Cubic MgLa3N from first principles

MgLa3N was built from MgY3N (Pm-3m; itself a constructed crystal) by replacing Y by La.

Method
The geometry is from r2SCAN (our DFT code, 500 eV cutoff) under symmetry constraints. Values from the hybrid HSE06 (our DFT code), PBEsol (our DFT code) and PBEsol+SOC (VASP) follow a separate relaxation.

Computing times, on virtual CPUs of a shared AMD EPYC server
Method | k-points | One run
r2SCAN (our DFT code) | 8×8×8 | 26 s on 1 CPU
r2SCAN (VASP) | 8×8×8 | not given
PBEsol (our DFT code) | 8×8×8 | 20 s on 1 CPU
PBEsol+SOC (VASP) | 8×8×8 | not given
TM (VASP) | 8×8×8 | not given
TPSS (VASP) | 8×8×8 | not given
HSE06 (our DFT code) | 7×7×7 | 34 s on 4 CPUs
One run is the wall time to compute the 5-atom cell from scratch, at fixed geometry with those k-points, plus any analysis of its bands, orbitals and charges, which differs between methods.

HSE06 tends to make a metal's bands too wide and its moments too large, so a GGA is often nearer to measurement. The density of states is a broadened average over interpolated bands, and can be 20% or more from the value at the Fermi level itself. A review of the runs doubts the density of states from r2SCAN (our DFT code) and HSE06 (our DFT code), as the average over energy may be far from the value at the Fermi level itself, and can even change the other way.

Structure
The crystal is cubic (Pm-3m). Its primitive cell in JSON:
{"lattice_angstrom": [[-5.1817, 0.0, 0.0], [0.0, -5.1817, 0.0], [0.0, 0.0, 5.1817]], "species": ["N", "Mg", "La", "La", "La"], "fractional": [[0.5, 0.5, 0.5], [0.0, 0.0, 0.0], [0.0, 0.5, 0.5], [0.5, 0.0, 0.5], [0.5, 0.5, 0.0]]}

Properties
Property | r2SCAN | HSE06 | PBEsol | PBEsol+SOC
Formation energy (eV/atom) | −0.715 | −0.656 | −0.644 | n/a
Volume per atom (Å³) | 27.83 | 27.83 | 26.53 | 26.48
Bulk modulus (GPa) | n/a | 58 | 61 | n/a
Density of states at E_F (states/eV per atom) | 0.84 | 0.73 | 0.89 | 0.88
Shear modulus (GPa) | n/a | 36 | 36 | n/a
Debye temperature from elasticity (K) | n/a | 282 | 280 | n/a

It has no band gap in r2SCAN, and the states at the Fermi level are mainly La d. It has none in HSE06 either.

Stability
At 0 K, PBEsol finds no imaginary vibration at the zone centre.